Relaxed point defects in KTlGa2S4 (C2/c)

Each is one defect in a periodic cell, named by the atoms that it adds and removes. Nearby atoms may have rearranged, and its site needn't be the most stable one. Unless it was free, the lattice is the bulk crystal's, which may come from another functional.

One interstitial Ga atom (Ga17K8S32Tl8, charge +2, atomic moments summing to 0.7 μB), loosely relaxed in r2SCAN+rVV10:
65
Lattice="0 -10.3241 0 -10.3246 0 0.0178 2.6014 0 -14.7201" pbc="T T T"
S -0.668 -5.806 -13.661
S 2.094 -3.266 -13.71
S -5.778 -0.677 -13.689
S -3.305 -8.282 -13.646
Ga 0.984 -1.149 -13.595
K 1.802 -8.118 -13.187
K -3.197 -3.339 -13.16
Tl -1.527 -0.132 -13.202
Tl -5.69 -5.87 -13.002
Ga -4.652 -9.594 -12.286
Ga 0.628 -4.507 -12.316
Ga -1.956 -7.037 -12.224
Ga -6.839 -2.023 -12.222
S 1.962 -0.598 -11.279
S -0.715 -3.084 -11.211
S -5.982 -8.295 -11.051
S 1.955 -5.824 -11.068
S -0.615 -8.438 -11.039
S -3.323 -0.659 -11.032
S -3.227 -5.729 -10.912
S -5.606 -3.319 -10.928
Ga 0.662 -1.909 -9.855
Ga -1.993 -9.659 -9.69
Ga -4.555 -7.126 -9.692
Ga -7.111 -4.511 -9.685
Tl -0.543 -5.711 -8.964
K -8.394 -8.428 -8.925
K -3.068 -3.166 -8.907
Tl -5.732 -0.584 -8.857
S -0.599 -0.637 -8.454
S -8.385 -3.132 -8.416
S -3.338 -8.47 -8.323
S -5.908 -5.89 -8.342
S 0.622 -7.181 -6.379
S -4.422 -1.914 -6.361
S -6.997 -9.641 -6.298
S -1.918 -4.559 -6.305
K 0.687 -1.937 -5.792
K -4.472 -7.083 -5.747
Tl -1.878 -9.668 -5.631
Tl -7.031 -4.491 -5.633
Ga -8.353 -8.374 -4.977
Ga -0.598 -5.873 -4.99
Ga -3.176 -3.212 -4.964
Ga -5.684 -0.633 -4.981
S -9.593 -9.778 -3.679
S -6.984 -7.1 -3.693
S -4.457 -4.59 -3.694
S -9.64 -4.494 -3.703
S -1.789 -1.961 -3.667
S -7.066 -1.912 -3.704
S -4.44 -9.609 -3.626
S -1.945 -7.14 -3.643
Ga -0.502 -8.393 -2.412
Ga -8.347 -5.831 -2.396
Ga -5.727 -3.217 -2.415
Ga -3.181 -0.714 -2.396
Tl -7.081 -9.643 -1.799
Tl -1.877 -4.559 -1.807
K -9.483 -2.036 -1.688
K -4.539 -7.031 -1.612
S -7.06 -4.493 -1.071
S -1.803 -9.757 -1.028
S -9.575 -7.131 -0.992
S -4.398 -2.015 -0.985

One interstitial Tl atom (Ga16K8S32Tl9, charge +3), relaxed in r2SCAN+rVV10:
65
Lattice="0 -10.3241 0 -10.3246 0 0.0178 2.6014 0 -14.7201" pbc="T T T"
S -3.367 -8.16 -13.656
S -0.616 -5.847 -13.696
S 2.222 -3.427 -13.681
S -5.75 -0.7 -13.7
Tl 0.41 -1.615 -13.516
Tl -1.571 -9.982 -13.405
K 1.964 -8.32 -13.19
K -3.264 -3.276 -13.162
Tl -5.74 -5.802 -12.947
Ga -4.656 -9.631 -12.297
Ga 0.74 -4.691 -12.304
Ga -1.938 -6.917 -12.197
Ga -6.869 -1.983 -12.206
S -0.63 -3.154 -11.324
S -3.129 -0.662 -11.268
S -0.588 -8.433 -11.169
S 1.929 -0.611 -11.245
S -5.93 -8.337 -11.031
S -8.3 -5.946 -10.992
S -3.218 -5.664 -10.893
S -5.621 -3.251 -10.881
Ga 0.686 -1.951 -9.862
Ga -1.931 -9.674 -9.788
Ga -4.507 -7.118 -9.697
Ga -7.069 -4.526 -9.669
K -8.449 -8.522 -8.93
K -3.045 -3.111 -8.909
Tl -0.398 -5.608 -8.833
Tl -5.609 -0.479 -8.818
S -0.637 -0.7 -8.513
S -3.291 -8.535 -8.399
S -8.487 -3.272 -8.415
S -5.873 -5.916 -8.338
S 0.548 -7.224 -6.391
S -7.087 -9.731 -6.299
S -1.948 -4.564 -6.292
S -4.504 -1.974 -6.324
K -4.417 -7.054 -5.752
K 0.71 -1.906 -5.782
Tl -1.818 -9.625 -5.641
Tl -6.925 -4.372 -5.64
Ga -8.371 -8.365 -4.99
Ga -0.597 -5.856 -4.983
Ga -3.174 -3.195 -4.936
Ga -5.731 -0.649 -4.939
S -4.461 -9.592 -3.661
S -6.994 -7.07 -3.746
S -9.637 -4.471 -3.716
S -9.61 -9.747 -3.637
S -1.95 -7.105 -3.619
S -4.439 -4.549 -3.613
S -7.092 -1.893 -3.608
S -1.799 -1.94 -3.638
Ga -0.529 -8.357 -2.369
Ga -8.351 -5.817 -2.414
Ga -3.187 -0.649 -2.418
Ga -5.744 -3.201 -2.348
Tl -7.148 -9.574 -1.803
Tl -1.797 -4.626 -1.81
K -9.544 -2.021 -1.653
K -4.561 -7.015 -1.65
S -1.876 -9.69 -1.01
S -9.567 -7.1 -0.971
S -7.065 -4.518 -1.041
S -4.444 -1.89 -0.924

One interstitial Tl atom (Ga16K8S32Tl9, charge +1), relaxed in r2SCAN+rVV10:
65
Lattice="0 -10.3241 0 -10.3246 0 0.0178 2.6014 0 -14.7201" pbc="T T T"
S -3.128 -8.367 -13.646
S -0.523 -5.847 -13.643
S -7.789 -3.658 -13.571
S -5.705 -0.677 -13.63
K 2.009 -8.421 -13.12
K -3.248 -3.186 -13.111
Tl -5.643 -5.898 -12.954
Tl -0.943 -0.165 -12.839
Ga -4.463 -9.637 -12.291
Ga 0.865 -4.606 -12.305
Ga -1.883 -7.043 -12.238
Ga -6.913 -2.017 -12.225
S -0.57 -3.184 -11.265
S -8.31 -0.622 -11.111
S -5.817 -8.383 -10.995
S -3.162 -5.7 -10.954
S -3.17 -0.666 -10.982
S -0.531 -8.334 -10.926
S -8.285 -5.949 -10.913
S -5.601 -3.215 -10.821
Ga 0.709 -1.951 -9.842
Ga -4.452 -7.099 -9.694
Ga -1.915 -9.622 -9.637
Ga -7.045 -4.515 -9.647
Tl -0.462 -5.647 -9.018
Tl -5.758 -0.631 -8.996
K -8.359 -8.46 -8.937
K -3.037 -3.159 -8.913
S -8.444 -3.257 -8.365
S -0.593 -0.697 -8.434
S -3.214 -8.383 -8.279
S -5.786 -5.861 -8.325
S -7.138 -9.626 -6.36
S 0.691 -7.042 -6.383
S -1.879 -4.379 -6.255
S -4.359 -1.818 -6.312
K 0.558 -1.925 -5.772
Tl -2.043 -9.769 -5.696
K -4.45 -6.908 -5.748
Tl -7.165 -4.554 -5.691
Ga -5.814 -0.6 -5.06
Ga -8.406 -8.354 -4.962
Ga -0.604 -5.795 -5.023
Ga -3.192 -3.135 -4.854
S -7.194 -1.933 -3.856
S -4.616 -9.445 -3.8
S 0.648 -9.743 -3.688
S -7.042 -7.052 -3.675
S -1.984 -7.088 -3.745
S 0.629 -4.431 -3.666
S -4.476 -4.501 -3.592
S -1.941 -1.856 -3.433
Ga -5.866 -3.132 -2.461
Ga -0.635 -8.378 -2.437
Ga -8.396 -5.799 -2.369
Ga -3.434 -0.444 -2.446
Tl -7.159 -9.552 -1.718
Tl -1.645 -4.946 -1.733
K -4.575 -6.987 -1.559
K -9.409 -2.006 -1.587
S -2.104 -9.487 -1.063
S -7.103 -4.455 -1.057
S -4.973 -1.526 -1.089
S -9.717 -7.071 -1
Tl -2.285 -2.238 -0.11

One interstitial Tl atom (Ga16K8S32Tl9, charge +2, atomic moments summing to 0.7 μB), relaxed in r2SCAN+rVV10:
65
Lattice="0 -10.3241 0 -10.3246 0 0.0178 2.6014 0 -14.7201" pbc="T T T"
S -3.12 -8.375 -13.667
S -0.556 -5.82 -13.656
S 2.405 -3.547 -13.611
S -5.709 -0.667 -13.642
K 2.008 -8.399 -13.124
K -3.26 -3.184 -13.103
Tl -5.669 -5.864 -12.915
Tl -0.938 -0.154 -12.82
Ga -4.462 -9.628 -12.307
Ga -1.907 -7.034 -12.255
Ga 0.789 -4.606 -12.275
Ga -6.937 -1.941 -12.213
S -0.607 -3.172 -11.231
S -8.35 -0.584 -11.103
S -5.82 -8.357 -11.029
S -0.546 -8.329 -10.956
S -3.188 -5.696 -10.972
S -3.16 -0.659 -11.009
S -8.288 -5.927 -10.944
S -5.634 -3.209 -10.873
Ga 0.692 -1.936 -9.828
Ga -4.46 -7.096 -9.697
Ga -7.053 -4.502 -9.654
Ga -1.919 -9.617 -9.643
Tl -0.457 -5.622 -8.972
Tl -5.761 -0.615 -8.971
K -8.358 -8.439 -8.931
K -3.07 -3.167 -8.913
S -8.441 -3.243 -8.369
S -0.601 -0.678 -8.424
S -3.231 -8.394 -8.291
S -5.791 -5.847 -8.338
S -7.114 -9.639 -6.355
S 0.689 -7.055 -6.374
S -1.882 -4.413 -6.254
S -4.342 -1.818 -6.309
K -4.436 -6.917 -5.756
K 0.58 -1.925 -5.77
Tl -2.033 -9.77 -5.723
Tl -7.16 -4.559 -5.698
Ga -8.39 -8.36 -4.97
Ga -0.602 -5.813 -5.006
Ga -5.791 -0.608 -5.049
Ga -3.179 -3.149 -4.864
S -4.599 -9.448 -3.78
S -7.16 -1.934 -3.819
S -9.645 -9.753 -3.667
S -7.036 -7.065 -3.664
S -1.972 -7.111 -3.706
S 0.629 -4.443 -3.652
S -4.443 -4.529 -3.589
S -1.907 -1.89 -3.437
Ga -5.852 -3.188 -2.468
Ga -3.37 -0.445 -2.487
Ga -0.601 -8.4 -2.422
Ga -8.391 -5.809 -2.359
Tl -1.646 -4.959 -1.752
Tl -7.158 -9.552 -1.747
K -4.584 -6.992 -1.559
K -9.408 -1.998 -1.605
S -4.868 -1.591 -1.094
S -2.027 -9.584 -1.041
S -9.699 -7.086 -0.985
S -7.1 -4.463 -1.045
Tl -2.347 -2.258 -0.087

S in place of one K atom (Ga16K7S33Tl8, charge +1), relaxed in r2SCAN+rVV10:
64
Lattice="0 -10.3241 0 -10.3246 0 0.0178 2.6014 0 -14.7201" pbc="T T T"
S -0.826 -5.686 -13.682
S 1.922 -3.082 -13.714
S -5.826 -0.658 -13.625
S -3.554 -8.082 -13.528
K 1.86 -8.403 -13.165
Tl -6.006 -5.54 -13.208
K -3.267 -3.225 -13.133
Tl -0.579 -0.682 -13.057
Ga -4.453 -9.764 -12.355
Ga 0.574 -4.38 -12.429
Ga -1.971 -7.026 -12.239
Ga -7.108 -1.92 -12.21
S -5.867 -8.059 -11.171
S 1.825 -5.823 -11.23
S -0.69 -3.074 -11.096
S -0.595 -8.366 -11.045
S -3.22 -0.702 -11.029
S -3.106 -5.56 -10.857
S -5.746 -3.261 -10.917
S -8.288 -0.477 -10.926
Ga -7.308 -4.49 -9.872
Ga -4.23 -7.076 -9.762
Ga -1.89 -9.668 -9.745
Ga 0.698 -1.87 -9.735
S -7.02 -8.092 -9.384
Tl -0.37 -5.946 -9
K -2.971 -3.027 -8.863
Tl -5.843 -0.676 -8.836
S -6.211 -6.321 -8.598
S -3.312 -8.511 -8.356
S -8.453 -3.292 -8.353
S -0.675 -0.677 -8.379
S 0.634 -7.226 -6.379
S -7.134 -9.756 -6.287
S -2.014 -4.628 -6.315
S -4.57 -2.076 -6.325
K 0.639 -1.93 -5.763
K -4.548 -7.166 -5.711
Tl -1.83 -9.632 -5.612
Tl -7.075 -4.522 -5.548
Ga -0.609 -5.895 -5.027
Ga -5.804 -0.714 -4.977
Ga -8.394 -8.424 -4.94
Ga -3.24 -3.289 -4.93
S -4.525 -9.677 -3.687
S -1.992 -7.114 -3.681
S 0.66 -4.506 -3.743
S -7.16 -1.991 -3.667
S -1.87 -1.998 -3.658
S -9.657 -9.788 -3.61
S -7.022 -7.159 -3.629
S -4.499 -4.647 -3.594
Ga -0.639 -8.406 -2.389
Ga -8.41 -5.862 -2.387
Ga -5.784 -3.24 -2.357
Ga -3.247 -0.709 -2.392
Tl -7.068 -9.736 -1.696
Tl -1.905 -4.584 -1.714
K -9.667 -1.987 -1.6
K -4.505 -7.209 -1.535
S -1.975 -9.679 -1.055
S -9.7 -7.11 -0.984
S -7.139 -4.519 -1.04
S -4.551 -1.926 -0.973

S in place of one K atom (Ga16K7S33Tl8, charge +3), relaxed in r2SCAN+rVV10:
64
Lattice="0 -10.3241 0 -10.3246 0 0.0178 2.6014 0 -14.7201" pbc="T T T"
S -3.078 -8.382 -13.691
S -0.538 -5.719 -13.579
S -5.822 -0.563 -13.537
S 1.887 -2.742 -13.432
Tl -0.642 -0.631 -13.255
K 1.867 -8.257 -13.166
Tl -5.575 -6 -13.175
K -3.276 -3.222 -13.149
Ga -4.461 -9.54 -12.342
Ga -1.816 -7.095 -12.267
Ga 0.752 -4.345 -12.251
Ga -6.975 -1.765 -12.028
S -5.914 -8.33 -11.111
S -8.16 -5.695 -11.105
S -0.44 -8.395 -10.968
S -3.188 -5.775 -11.03
S -0.643 -3.026 -11.025
S -3.192 -0.627 -10.98
S -5.716 -2.842 -10.508
S -8.284 -0.342 -10.241
Ga -4.571 -7.069 -9.797
Ga -1.78 -9.61 -9.687
Ga -7.086 -4.456 -9.558
Ga 0.541 -2.017 -9.403
Tl -0.228 -5.862 -9.112
K -3.02 -3.545 -8.971
Tl -4.797 -0.576 -8.875
S -7.206 -9.698 -8.663
S -3.403 -8.548 -8.395
S -5.707 -5.776 -8.341
S -8.541 -3.409 -8.153
S -0.922 -0.777 -8.216
S -7.643 -10.168 -6.601
S -4.716 -2.122 -6.648
S 0.449 -7.175 -6.474
S -1.915 -4.526 -6.365
K -4.37 -6.945 -5.777
Tl -7.181 -4.646 -5.674
K 0.434 -2.114 -5.698
Tl -1.875 -9.547 -5.639
Ga -5.854 -0.812 -5.179
Ga -8.615 -8.348 -5.063
Ga -3.188 -3.208 -5.062
Ga -0.663 -5.84 -4.993
S -4.672 -9.643 -3.982
S -7.077 -7.224 -3.854
S -7.239 -1.969 -3.853
S -4.525 -4.506 -3.783
S -1.964 -1.865 -3.751
S 0.609 -9.799 -3.75
S 0.618 -4.514 -3.681
S -2.023 -7.036 -3.621
Ga -8.398 -5.919 -2.463
Ga -5.843 -3.185 -2.494
Ga -3.4 -0.599 -2.529
Ga -0.647 -8.391 -2.425
Tl -7.117 -9.683 -1.765
Tl -1.938 -4.477 -1.711
K -4.547 -7.046 -1.617
K -9.666 -1.963 -1.526
S -2.095 -9.624 -1.168
S -7.066 -4.576 -1.17
S -4.693 -1.805 -1.101
S -9.577 -7.236 -1.034

S in place of one K atom (Ga16K7S33Tl8, charge -1), loosely relaxed in r2SCAN+rVV10:
64
Lattice="0 -10.3241 0 -10.3246 0 0.0178 2.6014 0 -14.7201" pbc="T T T"
S -3.154 -8.411 -13.802
S -0.507 -5.896 -13.729
S 1.911 -3.156 -13.749
S -5.854 -0.574 -13.698
K -3.162 -3.254 -13.163
K 2.006 -8.444 -13.069
Tl -5.723 -5.825 -13.017
Tl -0.535 -0.759 -13.012
Ga -4.446 -9.644 -12.396
Ga -1.84 -7.191 -12.39
Ga 0.741 -4.539 -12.367
Ga -7.103 -1.915 -12.317
S -5.684 -3.221 -11.159
S -0.481 -8.461 -11.095
S -5.779 -8.333 -11.1
S -8.279 -5.887 -11.074
S -3.089 -5.765 -11.149
S -0.653 -3.29 -11.077
S -3.185 -0.706 -11.126
S -8.368 -0.582 -10.993
Ga -1.872 -9.715 -9.806
Ga -4.374 -7.091 -9.826
Ga -7.014 -4.476 -9.821
Ga 0.694 -2.003 -9.768
Tl -0.427 -6.051 -9.125
K -3.213 -3.185 -9.015
Tl -5.878 -0.243 -9.05
S -5.502 -5.6 -8.523
S -3.08 -8.357 -8.446
S -8.311 -3.269 -8.394
S -0.732 -0.814 -8.436
S -6.652 -8.225 -7.312
S -4.417 -1.793 -6.369
S -1.933 -4.443 -6.301
S -7.426 -9.825 -6.196
S 0.458 -7.205 -6.246
Tl -7.428 -5.274 -6.049
K -4.252 -6.879 -5.855
K 0.557 -2.109 -5.823
Tl -2.045 -9.79 -5.709
Ga -5.784 -0.667 -4.967
Ga -0.741 -5.818 -4.919
Ga -3.272 -3.164 -4.95
Ga -8.626 -8.424 -4.773
S -7.236 -1.938 -3.799
S -4.566 -9.55 -3.721
S -4.583 -4.553 -3.734
S 0.596 -4.478 -3.669
S -7.134 -7.194 -3.604
S -2.097 -7.066 -3.597
S -1.926 -1.927 -3.583
S 0.481 -9.817 -3.538
Ga -5.883 -3.204 -2.489
Ga -3.324 -0.605 -2.366
Ga -0.747 -8.361 -2.307
Ga -8.474 -5.849 -2.348
Tl -7.043 -9.8 -1.657
Tl -1.944 -4.537 -1.671
K -4.61 -7.005 -1.605
K -9.612 -2.026 -1.562
S -7.139 -4.496 -1.08
S -4.712 -1.847 -1.063
S -2.131 -9.576 -0.972
S -9.797 -7.044 -0.939

S in place of one K atom (Ga16K7S33Tl8, charge -3), relaxed in r2SCAN+rVV10:
64
Lattice="0 -10.3241 0 -10.3246 0 0.0178 2.6014 0 -14.7201" pbc="T T T"
S -2.987 -8.536 -13.809
S 1.918 -3.092 -13.829
S -0.408 -5.964 -13.74
S -5.818 -0.53 -13.695
K -3.28 -3.104 -13.135
K 1.976 -8.366 -13.03
Tl -5.791 -5.674 -13.048
Tl -0.668 -0.631 -12.989
Ga -4.419 -9.584 -12.378
Ga -1.815 -7.167 -12.382
Ga 0.748 -4.458 -12.432
Ga -7.122 -1.867 -12.351
S -3.087 -5.698 -11.279
S -5.725 -8.149 -11.228
S -8.225 -5.774 -11.194
S -0.673 -3.223 -11.171
S -5.706 -3.139 -11.182
S 1.897 -0.525 -11.107
S -0.517 -8.459 -11.046
S -3.247 -0.661 -11.046
Ga -4.35 -6.936 -9.846
Ga -6.959 -4.476 -9.804
Ga 0.666 -1.955 -9.841
Ga -1.937 -9.67 -9.742
Tl 0.089 -6.31 -8.994
K -3.039 -3.106 -8.992
Tl -6.355 -9.967 -8.916
S -5.22 -5.279 -8.547
S -8.313 -3.196 -8.475
S -3.179 -8.293 -8.425
S -7.731 -7.496 -8.372
S -0.722 -0.783 -8.427
Tl -7.658 -5.494 -6.492
S -4.477 -1.843 -6.304
S -1.925 -4.528 -6.244
S -7.255 -9.901 -6.081
S 0.246 -7.351 -6.073
K -4.73 -7.179 -5.905
K 0.799 -2.14 -5.778
Tl -2.015 -9.754 -5.63
Ga -3.274 -3.216 -4.971
Ga -8.549 -8.522 -4.855
Ga -0.829 -5.872 -4.767
Ga -5.815 -0.757 -4.827
S -4.55 -4.65 -3.763
S -7.128 -7.195 -3.674
S -1.888 -1.968 -3.635
S 0.522 -9.869 -3.548
S -4.563 -9.662 -3.533
S 0.538 -4.526 -3.542
S -7.183 -2.007 -3.532
S -2.175 -7.143 -3.448
Ga -8.439 -5.891 -2.351
Ga -5.788 -3.337 -2.418
Ga -0.717 -8.434 -2.29
Ga -3.248 -0.713 -2.298
Tl -7.2 -9.641 -1.654
K -4.675 -6.989 -1.576
Tl -2.094 -4.424 -1.648
K -9.64 -1.993 -1.56
S -7.038 -4.645 -1.029
S -4.456 -2.127 -0.985
S -1.946 -9.771 -0.917
S -9.632 -7.233 -0.941

S in place of one K atom (Ga16K7S33Tl8, charge +2, atomic moments summing to 0.7 μB), relaxed in r2SCAN+rVV10:
64
Lattice="0 -10.3241 0 -10.3246 0 0.0178 2.6014 0 -14.7201" pbc="T T T"
S -3.12 -8.304 -13.747
S -0.54 -5.696 -13.621
S 1.891 -2.758 -13.45
S -5.875 -0.484 -13.548
K -3.248 -3.221 -13.157
Tl -0.666 -0.585 -13.193
K 1.925 -8.317 -13.137
Tl -5.661 -5.868 -13.069
Ga -4.437 -9.503 -12.365
Ga -1.836 -7.064 -12.309
Ga 0.751 -4.353 -12.27
Ga -6.942 -1.787 -12.056
S -5.849 -8.281 -11.097
S -8.229 -5.743 -11.088
S -3.16 -5.703 -11.067
S -3.116 -0.598 -11.127
S -0.437 -8.357 -11.029
S -0.641 -3.031 -11.044
S -5.671 -2.993 -10.691
S -8.268 -0.353 -10.241
Ga -1.792 -9.598 -9.762
Ga -4.492 -7.02 -9.795
Ga -7.082 -4.455 -9.622
Ga 0.553 -2.002 -9.443
Tl -0.293 -5.874 -9.115
K -3.041 -3.433 -8.96
Tl -4.848 -0.46 -8.899
S -7.408 -9.57 -8.594
S -3.224 -8.382 -8.427
S -5.702 -5.749 -8.368
S -0.927 -0.765 -8.27
S -8.508 -3.388 -8.19
S -7.653 -10.188 -6.572
S 0.455 -7.213 -6.476
S -4.665 -2.208 -6.495
S -1.946 -4.557 -6.332
K -4.389 -6.958 -5.787
Tl -1.903 -9.604 -5.66
Tl -7.137 -4.61 -5.679
K 0.406 -2.136 -5.724
Ga -8.627 -8.388 -5.052
Ga -5.824 -0.872 -5.122
Ga -0.662 -5.876 -5.005
Ga -3.23 -3.27 -4.985
S -4.655 -9.665 -3.946
S -7.084 -7.243 -3.854
S -7.261 -1.983 -3.803
S 0.59 -9.827 -3.734
S -4.507 -4.586 -3.652
S 0.626 -4.542 -3.704
S -1.958 -1.926 -3.694
S -2.02 -7.077 -3.637
Ga -8.401 -5.934 -2.46
Ga -5.851 -3.209 -2.459
Ga -3.379 -0.628 -2.496
Ga -0.648 -8.408 -2.416
Tl -7.125 -9.69 -1.756
Tl -1.911 -4.524 -1.68
K -4.53 -7.091 -1.622
K -9.662 -1.987 -1.521
S -2.092 -9.627 -1.143
S -7.107 -4.577 -1.144
S -4.704 -1.809 -1.073
S -9.588 -7.237 -1.025

S in place of one K atom (Ga16K7S33Tl8, charge -2, atomic moments summing to 0.7 μB), relaxed in r2SCAN+rVV10:
64
Lattice="0 -10.3241 0 -10.3246 0 0.0178 2.6014 0 -14.7201" pbc="T T T"
S -3.018 -8.492 -13.776
S 1.901 -3.078 -13.788
S -0.435 -5.93 -13.72
S -5.839 -0.515 -13.708
K -3.247 -3.144 -13.155
K 1.95 -8.371 -13.062
Tl -5.755 -5.723 -13.038
Tl -0.655 -0.635 -12.984
Ga -4.433 -9.598 -12.382
Ga -1.811 -7.153 -12.358
Ga 0.734 -4.457 -12.406
Ga -7.131 -1.831 -12.346
S -5.76 -8.203 -11.196
S -8.205 -5.768 -11.165
S -3.066 -5.684 -11.215
S -5.68 -3.075 -11.166
S -0.668 -3.23 -11.122
S -3.231 -0.659 -11.051
S 1.928 -0.496 -11.051
S -0.497 -8.417 -11.007
Ga -4.345 -6.979 -9.882
Ga -6.977 -4.361 -9.855
Ga 0.674 -1.934 -9.819
Ga -1.933 -9.651 -9.747
Tl 0.11 -6.147 -8.976
K -3.099 -3.147 -8.986
Tl -6.117 -10.166 -8.901
S -5.376 -5.398 -8.595
S -3.199 -8.3 -8.421
S -8.318 -3.188 -8.446
S -0.737 -0.773 -8.433
S -7.358 -7.357 -8.021
S -4.529 -1.896 -6.368
S -1.924 -4.552 -6.279
S -7.397 -10.008 -6.14
S 0.33 -7.351 -6.146
Tl -7.569 -5.191 -6.121
K -4.697 -7.179 -5.891
K 0.677 -2.091 -5.772
Tl -2.015 -9.75 -5.655
Ga -3.297 -3.234 -5.018
Ga -8.549 -8.553 -4.858
Ga -5.871 -0.798 -4.903
Ga -0.801 -5.905 -4.827
S -4.561 -4.665 -3.788
S -7.125 -7.216 -3.687
S -1.915 -1.98 -3.678
S -4.596 -9.696 -3.642
S 0.539 -4.538 -3.593
S -7.209 -2.048 -3.584
S 0.517 -9.868 -3.519
S -2.166 -7.157 -3.527
Ga -8.454 -5.909 -2.367
Ga -5.801 -3.344 -2.442
Ga -3.282 -0.717 -2.356
Ga -0.727 -8.417 -2.297
Tl -7.163 -9.699 -1.671
Tl -2.085 -4.444 -1.675
K -4.634 -7.058 -1.596
K -9.638 -2.04 -1.564
S -7.044 -4.667 -1.057
S -2.039 -9.719 -0.968
S -4.489 -2.106 -1.017
S -9.676 -7.19 -0.936

S in place of one Ga atom (Ga15K8S33Tl8, charge +3), loosely relaxed in r2SCAN+rVV10:
64
Lattice="0 -10.3241 0 -10.3246 0 0.0178 2.6014 0 -14.7201" pbc="T T T"
S -3.171 -8.408 -13.703
S -0.622 -5.835 -13.666
S 2.034 -3.296 -13.726
S -5.737 -0.719 -13.652
K 1.903 -8.388 -13.127
K -3.224 -3.264 -13.109
Tl -0.661 -0.634 -12.955
Tl -5.809 -5.769 -12.935
Ga 0.699 -4.514 -12.358
Ga -4.466 -9.676 -12.335
Ga -1.926 -7.12 -12.293
Ga -7.081 -1.987 -12.294
S -5.853 -8.38 -11.091
S 1.943 -0.597 -11.075
S -0.569 -8.408 -11.007
S -8.36 -5.88 -11.039
S -3.165 -5.752 -10.964
S -0.683 -3.26 -11.049
S -3.226 -0.723 -11.006
S -5.721 -3.214 -10.939
Ga -4.5 -7.131 -9.751
Ga 0.67 -1.954 -9.771
Ga -1.95 -9.672 -9.719
Ga -7.117 -4.517 -9.708
Tl -0.558 -5.79 -9.154
Tl -5.782 -0.594 -9.168
K -8.354 -8.396 -9.051
K -3.178 -3.201 -8.953
S -5.863 -5.895 -8.386
S -0.622 -0.653 -8.397
S -3.272 -8.44 -8.342
S -8.426 -3.257 -8.344
S -1.912 -4.509 -6.328
S -4.572 -1.865 -6.299
S -7.251 -9.471 -6.165
S 0.769 -7.187 -6.231
Tl -6.897 -4.261 -5.865
Tl -2.137 -9.827 -5.836
K -4.397 -6.965 -5.845
K 0.533 -2.04 -5.845
S -8.417 -8.324 -4.928
Ga -0.7 -5.732 -4.857
Ga -3.224 -3.201 -4.95
Ga -5.77 -0.662 -4.783
S -9.576 -9.57 -3.826
S -7.191 -7.164 -3.817
S -4.51 -9.526 -3.654
S -2.019 -7.11 -3.691
S -4.515 -4.593 -3.708
S -9.665 -4.415 -3.653
S -7.246 -1.923 -3.672
S -1.848 -1.919 -3.688
Ga -5.8 -3.216 -2.449
Ga -3.226 -0.645 -2.413
Ga -0.67 -8.265 -2.346
Ga -8.506 -5.749 -2.299
K -4.534 -7.045 -1.512
Tl -2.05 -4.397 -1.55
K -9.71 -1.895 -1.502
Tl -6.889 -9.889 -1.384
S -1.727 -9.82 -1.126
S -6.932 -4.686 -1.12
S -4.577 -1.882 -1.054
S -9.598 -7.169 -0.976

S in place of one Ga atom (Ga15K8S33Tl8, charge +1), loosely relaxed in r2SCAN+rVV10:
64
Lattice="0 -10.3241 0 -10.3246 0 0.0178 2.6014 0 -14.7201" pbc="T T T"
S -3.181 -8.418 -13.708
S 1.99 -3.258 -13.714
S -0.51 -5.871 -13.639
S -5.831 -0.549 -13.629
K 2.007 -8.343 -13.091
Tl -5.745 -5.693 -13.094
K -3.107 -3.102 -13.042
Tl -0.628 -0.571 -12.969
Ga -4.48 -9.623 -12.277
Ga -1.909 -7.115 -12.337
Ga 0.725 -4.505 -12.287
Ga -7.088 -1.932 -12.325
S -3.207 -5.708 -11.121
S -5.694 -3.222 -11.078
S 1.956 -0.554 -11.072
S -0.536 -8.381 -11.039
S -5.83 -8.346 -10.973
S -0.653 -3.215 -11.015
S -3.203 -0.665 -10.971
S -8.336 -5.853 -10.944
Ga -4.444 -7.048 -9.753
Ga 0.714 -1.927 -9.756
Ga -1.901 -9.627 -9.711
Ga -7.047 -4.46 -9.716
Tl -0.681 -5.861 -9.101
Tl -5.847 -0.7 -9.082
K -8.377 -8.424 -8.942
K -3.196 -3.249 -8.949
S -3.094 -8.245 -8.355
S -5.674 -5.694 -8.379
S -0.572 -0.614 -8.393
S -8.253 -3.11 -8.34
S 0.821 -6.949 -6.377
S -6.967 -9.52 -6.283
S -1.778 -4.371 -6.282
S -4.46 -1.907 -6.337
Tl -2.146 -9.893 -5.824
K -4.65 -7.166 -5.808
K 0.571 -2.051 -5.814
Tl -7.043 -4.467 -5.705
Ga -0.697 -5.932 -5.059
Ga -8.498 -8.449 -5.002
Ga -5.79 -0.659 -4.971
Ga -3.227 -3.22 -4.931
S 0.564 -9.886 -3.865
S -2.137 -7.185 -3.902
S -4.555 -4.594 -3.712
S -7.17 -1.971 -3.748
S -4.558 -9.605 -3.635
S -1.847 -1.973 -3.614
S 0.59 -4.727 -3.484
S -7.283 -7.167 -3.445
Ga -0.839 -8.57 -2.705
Ga -5.794 -3.195 -2.359
Ga -3.218 -0.633 -2.367
S -8.652 -6.074 -2.294
Tl -6.874 -9.975 -1.532
K -4.58 -6.965 -1.522
Tl -2.238 -4.26 -1.513
K -9.504 -2.055 -1.512
S -9.899 -7.313 -1.245
S -1.947 -9.628 -1.067
S -4.468 -1.89 -1.006
S -6.94 -4.251 -0.836
